Relaxed surfaces of CsRbCa2HfNb2O10 (P21)

Miller indices refer to the conventional cell with roughly a = 16.1 Å, b = 5.6 Å, c = 5.7 Å, beta = 100.2°. A slab's termination, or an adsorbate's site, needn't be the most stable one. Unless it was free, the lattice is the bulk crystal's, which may come from another functional.

A (100) slab (4 Ca, 2 Cs, 2 Hf, 4 Nb, 20 O and 2 Rb atoms), relaxed in r2SCAN:
34
Lattice="5.5891 0 0 0 5.6842 0 0 0 29.5349" pbc="T T F"
Cs 0.129 4.253 8.113
Rb 2.716 1.434 8.462
O 5.384 1.44 8.929
O 3.01 4.322 8.934
O 1.617 0.289 10.689
O 1.17 3.133 10.653
Nb 0.024 1.322 10.755
Nb 2.759 4.169 10.755
O 3.988 2.726 11.191
O 4.379 5.579 11.21
Ca 2.806 1.158 12.764
O 0.488 1.654 12.769
Ca 5.567 4.004 12.753
O 2.301 4.478 12.77
O 3.857 2.522 14.38
O 4.522 5.364 14.385
Hf 5.586 1.43 14.766
Hf 2.792 4.267 14.769
O 1.727 0.334 15.15
O 1.062 3.176 15.155
O 5.095 1.219 16.765
Ca 2.772 1.693 16.782
O 3.282 4.044 16.766
Ca 0.012 4.539 16.771
O 1.584 0.119 18.325
O 1.193 2.972 18.343
Nb 5.554 1.529 18.78
Nb 2.819 4.375 18.78
O 4.411 5.408 18.846
O 3.964 2.565 18.882
O 0.216 1.376 20.601
O 2.589 4.257 20.606
Rb 5.511 4.264 21.073
Cs 2.923 1.445 21.422

A (010) slab (8 Ca, 4 Cs, 4 Hf, 8 Nb, 40 O and 4 Rb atoms), relaxed in r2SCAN with the first 28 atoms held:
68
Lattice="5.6842 0 0 -2.8353 15.7173 0 0 0 27.1836" pbc="T T F"
O -1.198 13.72 11.704
O 1.398 5.846 11.975
Rb 1.434 9.357 12.096
Hf 1.421 0.003 12.194
Ca 4.529 2.01 12.179
Nb 1.524 4.017 12.222
Nb -1.516 11.711 12.171
Ca 1.162 13.71 12.208
Cs 4.263 6.577 12.333
O -1.366 9.888 12.41
O 1.204 1.999 12.68
O 2.521 15.334 13.257
O -0.266 4.099 13.385
O 2.733 12.148 13.404
O 2.567 4.092 13.804
O -0.104 12.158 13.779
O -0.322 15.335 13.925
O 4.047 1.998 14.498
O 1.451 9.872 14.769
Rb 1.414 6.361 14.891
Ca 1.687 2.007 15.003
Nb 4.365 4.006 14.966
Nb 1.325 11.7 15.016
Ca -1.68 13.707 14.974
Hf 1.428 15.715 14.988
Cs -1.414 9.14 15.127
O 4.215 5.829 15.204
O 1.644 13.718 15.475
Cs -1.404 9.496 8.416
O 2.539 3.594 8.477
O -0.363 12.186 8.485
O -0.468 15.679 8.516
O 4.719 1.943 8.739
O 1.548 10.178 8.805
O 4.508 5.465 9.009
Rb 1.47 6.032 9.015
Ca 1.262 1.875 9.246
O 1.781 13.794 9.259
Hf 4.089 0.075 9.365
Nb 4.102 3.747 9.407
Nb 1.157 11.846 9.425
Ca -1.614 13.861 9.433
O 0.273 0.205 10.502
O 3.112 11.745 10.597
O 0.225 3.517 10.667
O 3.23 0.341 11.132
O 3.134 3.597 11.108
O 0.371 11.69 11.121
O 0.389 0.338 16.052
O 0.296 3.589 16.07
O 3.202 11.675 16.081
O 3.055 3.492 16.508
O 0.28 11.734 16.6
O 3.12 0.206 16.684
Hf 1.25 0.081 17.819
Nb 1.267 3.748 17.763
Nb -1.689 11.855 17.775
Ca 1.231 13.878 17.75
Ca 4.106 1.883 17.94
O -1.059 13.797 17.921
O 1.67 5.474 18.135
O 1.879 1.947 18.449
Cs 4.38 6.279 18.445
O -1.289 10.194 18.407
Rb 1.383 9.723 18.45
O -0.294 3.609 18.703
O 2.474 12.205 18.706
O 2.378 15.687 18.67

A (11-1) slab (12 Ca, 6 Cs, 6 Hf, 12 Nb, 60 O and 6 Rb atoms), relaxed in r2SCAN with the first 37 atoms held:
102
Lattice="7.9717 0 0 2.0313 15.8437 0 0 0 28.1889" pbc="T T F"
O 5.441 12.41 12.143
O 8.882 12.948 12.092
Rb 3.187 10.153 12.325
Cs 7.002 9.959 12.515
O 1.071 4.903 12.717
O 3.246 6.656 12.656
O 7.284 2.798 12.815
O 6.909 6.677 12.949
O 1.117 0.44 13.148
Nb 3.163 4.876 13.149
Nb 7.184 4.86 13.114
O 5.049 4.437 13.325
O 2.613 2.887 13.506
Hf 3.109 0.882 13.564
Hf 7.095 0.876 13.564
O 5.638 14.716 13.619
O 3.196 13.155 13.801
O 5.102 1.317 13.98
Nb 5.083 12.737 13.982
Nb 9.033 12.731 14.018
O 9.296 10.906 14.162
O 8.939 14.803 14.311
O 7.18 12.707 14.422
O 5.023 10.963 14.485
Rb 1.213 7.431 14.665
Cs 5.038 7.668 14.81
O 7.342 4.664 15.039
O 2.797 5.184 14.984
O 7.596 1.509 15.484
Ca 1.329 3.146 15.483
Ca 5.335 3.146 15.462
O 2.674 0.752 15.596
Ca 3.002 14.955 15.599
Ca 6.967 14.961 15.619
O 4.963 13.45 16.045
O 9.494 12.913 16.097
Rb 7.24 10.656 16.278
Rb 7.192 13.623 7.474
Cs 2.797 9.626 7.73
O 7.059 5.345 8.19
O 9.172 11.843 8.171
O 2.922 2.117 8.521
O 3.107 5.522 8.489
O 7.114 2.074 8.706
O 4.999 11.263 8.68
Nb 7.133 3.931 9.24
Nb 3.145 3.915 9.258
O 7.037 15.819 9.311
O 5.044 3.645 9.416
Hf 3.057 0.499 9.632
Hf 7.003 0.309 9.669
O 1.088 3.86 9.659
O 4.889 14.228 9.652
O 9.313 14.177 9.728
Nb 9.051 12.073 9.947
Nb 5.023 12.403 10.046
O 7.075 12.45 10.092
O 1.066 0.482 10.183
Rb 5.103 6.567 10.317
Cs 1.049 6.832 10.375
O 9.125 10.32 10.527
O 3.171 12.237 10.56
O 6.803 4.578 11.055
O 3.236 4.109 11.218
O 3.483 1.068 11.475
O 6.533 0.409 11.598
Ca 1.258 2.621 11.619
Ca 5.189 2.756 11.645
Ca 7.12 14.348 11.574
Ca 2.839 14.391 11.602
Cs 3.113 10.502 16.595
O 5.124 5.443 16.695
O 3.348 3.245 16.853
O 7.294 7.182 16.85
O 2.947 7.234 17.041
Nb 3.263 5.405 17.055
O 5.153 0.878 17.175
Nb 7.224 5.352 17.19
O 6.627 3.374 17.339
O 1.154 4.878 17.277
Hf 7.185 1.391 17.5
O 9.626 15.265 17.474
Hf 3.209 1.321 17.591
O 7.182 13.686 17.739
Nb 5.142 13.259 17.904
O 1.202 1.697 17.978
Nb 9.104 13.128 18.054
O 5.45 11.546 18.327
O 3.266 13.267 18.316
O 8.952 11.359 18.415
O 5.114 15.205 18.65
O 3.425 5.14 18.935
Rb 5.149 7.589 18.881
O 6.893 5.423 19.026
Cs 9.003 8.184 19.001
Ca 1.782 3.55 19.123
Ca 5.361 3.463 19.208
Ca 7.368 15.529 19.334
O 3.55 2.143 19.41
Ca 2.868 15.365 19.357
O 6.741 1.463 19.493
O 9.034 14.047 19.752

A (21-2) slab (20 Ca, 10 Cs, 10 Hf, 20 Nb, 100 O and 10 Rb atoms), relaxed in r2SCAN with the first 68 atoms held:
170
Lattice="12.5404 0 0 1.2913 15.9211 0 0 0 30.0282" pbc="T T F"
O 11.446 5.105 12.638
O 7.455 1.357 12.745
Rb 13.366 10.444 12.718
O 4.798 5.126 12.818
O 6.834 10.997 12.811
Ca 3.331 3.03 12.912
Hf 9.493 1.007 12.993
Ca 4.407 14.908 13.073
O 11.532 0.662 13.241
O 0.916 6.964 13.192
O 2.929 12.807 13.163
Cs 6.878 7.715 13.256
O 8.83 12.845 13.357
O 4.666 0.711 13.538
Nb 10.713 12.953 13.555
Nb 0.754 5.194 13.705
O 10.449 15.024 13.72
O 10.99 11.148 13.847
O 12.741 3.19 13.951
O 12.788 13.479 14.002
Ca 7.136 3.233 14.149
Cs 4.391 10.448 14.104
Hf 0.732 1.215 14.242
O 6.186 13.516 14.172
O 9.111 4.839 14.317
Ca 8.16 15.115 14.335
Rb 10.866 7.685 14.429
O 2.504 4.856 14.482
O 2.558 15.156 14.532
O 4.297 7.178 14.618
O 4.85 3.32 14.765
Nb 1.997 13.162 14.782
O 9.338 1.714 14.946
Nb 4.578 5.382 14.934
O 6.464 5.509 15.139
O 2.473 1.761 15.246
Rb 8.384 10.848 15.219
O 12.357 5.53 15.319
O 1.852 11.401 15.311
Ca 10.889 3.434 15.413
Hf 4.511 1.411 15.494
Ca 11.966 15.312 15.574
O 6.55 1.066 15.742
O 8.475 7.368 15.693
O 10.487 13.211 15.664
Cs 1.896 8.119 15.757
O 3.848 13.249 15.858
O 12.225 1.115 16.039
Nb 5.731 13.357 16.056
Nb 8.312 5.598 16.206
O 5.467 15.428 16.22
O 6.008 11.552 16.348
O 7.759 3.594 16.452
O 7.806 13.883 16.502
Cs 11.949 10.852 16.605
Hf 8.29 1.619 16.743
Ca 2.154 3.637 16.65
O 1.204 13.92 16.673
O 4.129 5.243 16.818
Ca 3.178 15.519 16.836
Rb 5.884 8.089 16.93
O 10.063 5.26 16.983
O 10.117 15.56 17.033
O 11.855 7.582 17.119
O 12.409 3.724 17.266
Nb 9.556 13.566 17.283
O 4.356 2.118 17.447
Nb 12.136 5.786 17.435
O 10.481 4.965 7.459
Rb 7.804 6.084 8.543
O 10.101 2.054 8.592
Nb 10.738 3.888 8.825
Rb 5.886 13.844 9.006
O 12.635 14.391 9.113
O 10.215 13.082 9.15
O 2.358 2.476 9.34
O 1.703 6.021 9.285
Hf 10.83 0.343 9.423
Ca 4.785 2.443 9.373
O 6.493 3.901 9.54
O 3.649 12.13 9.518
O 12.461 3.903 9.575
O 11.905 10.886 9.747
Nb 11.822 12.671 9.863
O 6.728 0.744 9.989
Nb 2.013 4.411 9.955
O 3.875 4.565 10.167
O 9.654 4.577 10.157
O 12.421 0.967 10.27
Cs 11.901 7.234 10.369
Hf 1.984 0.85 10.491
Ca 8.081 2.563 10.491
O 3.914 0.413 10.556
O 6.01 6.514 10.642
O 7.702 12.634 10.645
Ca 9.133 14.504 10.631
Cs 9.072 10.225 10.733
O 2.902 14.783 10.915
O 9.697 0.165 10.969
O 1.244 12.598 11.003
Nb 3.117 12.896 11.006
Nb 5.808 4.794 11.164
O 5.178 2.729 11.565
Hf 5.707 0.774 11.749
Rb 3.353 7.171 11.681
O 5.056 13.102 11.67
O 11.208 13.214 11.655
Ca 12.09 2.91 11.785
O 1.564 4.365 11.799
O 9.316 6.723 12.01
O 7.542 4.407 12.064
Ca 13.194 14.669 12.053
O 7.461 14.766 12.139
O 9.856 2.847 12.164
O 1.769 1.384 12.337
Nb 6.889 12.743 12.309
Nb 9.512 4.981 12.437
O 1.524 5.896 17.581
Ca 5.776 3.836 17.722
O 10.011 2.122 17.766
Rb 3.328 11.241 17.812
O 7.345 5.915 17.852
O 9.318 11.865 17.93
Hf 12.108 1.823 18.007
Ca 6.912 15.696 17.981
O 5.56 13.598 18.13
O 1.587 1.441 18.221
O 3.452 7.796 18.275
O 11.335 13.677 18.356
O 7.092 1.727 18.518
O 13.038 15.855 18.578
Nb 13.278 13.724 18.714
Nb 3.341 6.012 18.751
O 2.801 14.258 18.83
O 2.823 3.941 18.856
Cs 9.685 8.123 18.903
O 13.452 11.889 18.961
O 8.744 14.538 19.237
Ca 9.623 0.077 19.256
Hf 3.308 2.011 19.269
O 5.128 5.553 19.32
O 11.856 5.614 19.268
O 3.895 0.003 19.43
Cs 6.805 11.177 19.439
Ca 10.056 3.654 19.598
Rb 1.009 8.294 19.586
Nb 4.444 13.948 19.785
O 12 2.504 19.902
Nb 7.212 5.827 19.88
O 9.023 5.652 19.952
Ca 0.966 4.143 20.103
O 4.225 12.191 20.235
O 2.391 6.105 20.35
Ca 0.729 0.268 20.437
Hf 7.038 2.111 20.481
O 4.959 2.295 20.466
Rb 10.922 12.104 20.526
O 13.111 14.187 20.539
O 8.966 1.829 20.593
O 6.989 7.451 20.571
O 6.987 4.107 20.807
O 2.28 1.917 21.016
O 6.351 13.893 20.984
Nb 8.076 14.512 21.015
O 3.717 14.793 21.38
Ca 4.05 0.441 21.643
O 6.548 0.388 21.625
O 9.114 13.447 21.991
Cs 4.318 4.619 22.054
Cs 2.184 12.484 22.151

A (10-2) slab (16 Ca, 8 Cs, 8 Hf, 16 Nb, 80 O and 8 Rb atoms), relaxed in r2SCAN with the first 56 atoms held:
136
Lattice="5.5891 0 0 0 31.4345 0 0 0 27.5299" pbc="T T F"
Ca 5.572 2.007 12.079
O 5.096 13.717 12.127
Ca 2.806 17.721 12.079
O 3.278 29.433 12.126
Nb 2.769 4.003 12.243
Nb 0.025 19.731 12.242
Cs 0.136 6.574 12.347
Cs 2.931 9.137 12.341
O 0.213 9.885 12.293
Hf 5.586 15.717 12.344
Rb 5.489 25.071 12.335
O 2.573 25.586 12.318
Hf 2.792 31.429 12.344
O 3.008 5.826 12.394
Nb 5.564 11.708 12.444
O 5.367 21.56 12.37
Rb 2.694 22.075 12.353
Nb 2.82 27.414 12.445
O 2.302 1.995 12.561
Ca 2.777 13.704 12.609
O 0.484 17.713 12.561
Ca 0.011 29.424 12.609
O 4.523 0.379 13.436
O 3.855 16.097 13.437
O 3.983 11.615 13.497
O 4.402 27.339 13.488
O 4.377 3.556 13.656
O 4.002 19.283 13.651
O 1.208 12.145 13.879
O 1.583 27.871 13.874
O 1.607 4.088 14.041
O 1.189 19.812 14.033
O 1.06 15.33 14.092
O 1.728 31.048 14.094
Ca 2.806 2.003 14.921
Ca 5.572 17.723 14.921
O 3.278 13.714 14.969
O 5.096 29.433 14.969
Nb 0.025 4.013 15.084
Nb 2.769 19.719 15.086
O 0.213 25.601 15.136
Hf 5.586 -0.002 15.186
O 5.367 5.841 15.212
Rb 2.694 6.356 15.195
Rb 5.489 9.352 15.177
O 2.573 9.867 15.16
Hf 2.792 15.71 15.186
O 3.008 21.542 15.236
Cs 0.136 22.29 15.189
Cs 2.931 24.853 15.183
Nb 2.82 11.696 15.287
Nb 5.564 27.424 15.286
O 0.484 1.995 15.403
O 2.302 17.711 15.403
Ca 0.011 13.706 15.451
Ca 2.777 29.42 15.451
O 1.85 3.717 8.526
O 0.934 19.428 8.536
O 1.533 27.894 8.545
Rb 2.696 6.312 8.61
O 1.224 12.176 8.558
O 0.939 15.677 8.649
O 1.845 31.394 8.65
Cs 0.13 22.233 8.704
O 5.219 5.415 8.819
O 3.151 21.125 8.818
Cs 2.819 25.335 8.766
O 5.282 1.983 8.977
O 3.094 17.693 8.976
Rb 5.573 9.736 9.068
O 3.36 13.77 9.145
Ca 2.977 1.826 9.236
Ca 5.395 17.539 9.233
O 5.01 29.49 9.163
O 2.79 10.023 9.304
Nb 0.258 3.82 9.383
Nb 2.528 19.529 9.383
O 0.036 25.724 9.377
Hf 2.678 15.607 9.477
Hf 0.106 31.328 9.481
Nb 2.665 11.83 9.637
Ca 5.547 13.699 9.716
Nb 0.119 27.544 9.663
Ca 2.82 29.413 9.715
O 4.527 11.734 10.631
O 3.836 27.438 10.616
O 3.939 0.367 10.657
O 4.436 16.078 10.656
O 3.971 3.548 10.847
O 4.41 19.264 10.851
O 1.093 3.972 11.141
O 1.705 19.698 11.148
O 1.703 12.172 11.235
O 1.083 27.897 11.244
O 1.786 15.478 11.252
O 1.001 31.196 11.253
O 3.796 0.231 16.277
O 3.878 3.531 16.285
O 4.581 15.949 16.278
O 4.498 19.255 16.294
O 4.5 11.73 16.382
O 3.887 27.455 16.389
O 1.616 12.163 16.679
O 1.176 27.879 16.683
O 1.042 3.989 16.914
O 1.642 15.349 16.873
O 1.732 19.693 16.899
O 1.144 31.06 16.873
Ca 0.026 2.015 17.815
Ca 2.753 17.729 17.814
Nb 2.913 3.883 17.867
Nb 5.459 19.597 17.893
Hf 2.9 0.099 18.049
Nb 5.322 11.898 18.147
Hf 5.472 15.82 18.053
Nb 3.053 27.607 18.146
O 2.83 5.703 18.153
O 5.585 21.405 18.226
Ca 2.6 13.888 18.297
Ca 0.183 29.602 18.294
O 2.216 1.937 18.367
O 0.565 17.657 18.385
Rb 2.779 21.691 18.462
O 0.299 13.734 18.554
O 2.488 29.445 18.553
O 0.356 10.302 18.712
O 2.424 26.012 18.711
Cs 0.025 6.092 18.764
Cs 2.925 9.195 18.826
O 4.64 0.033 18.88
O 3.733 15.75 18.881
Rb 5.491 25.115 18.92
O 4.328 3.533 18.985
O 3.729 12 18.993
O 4.018 19.251 18.972
O 4.645 27.71 19.004
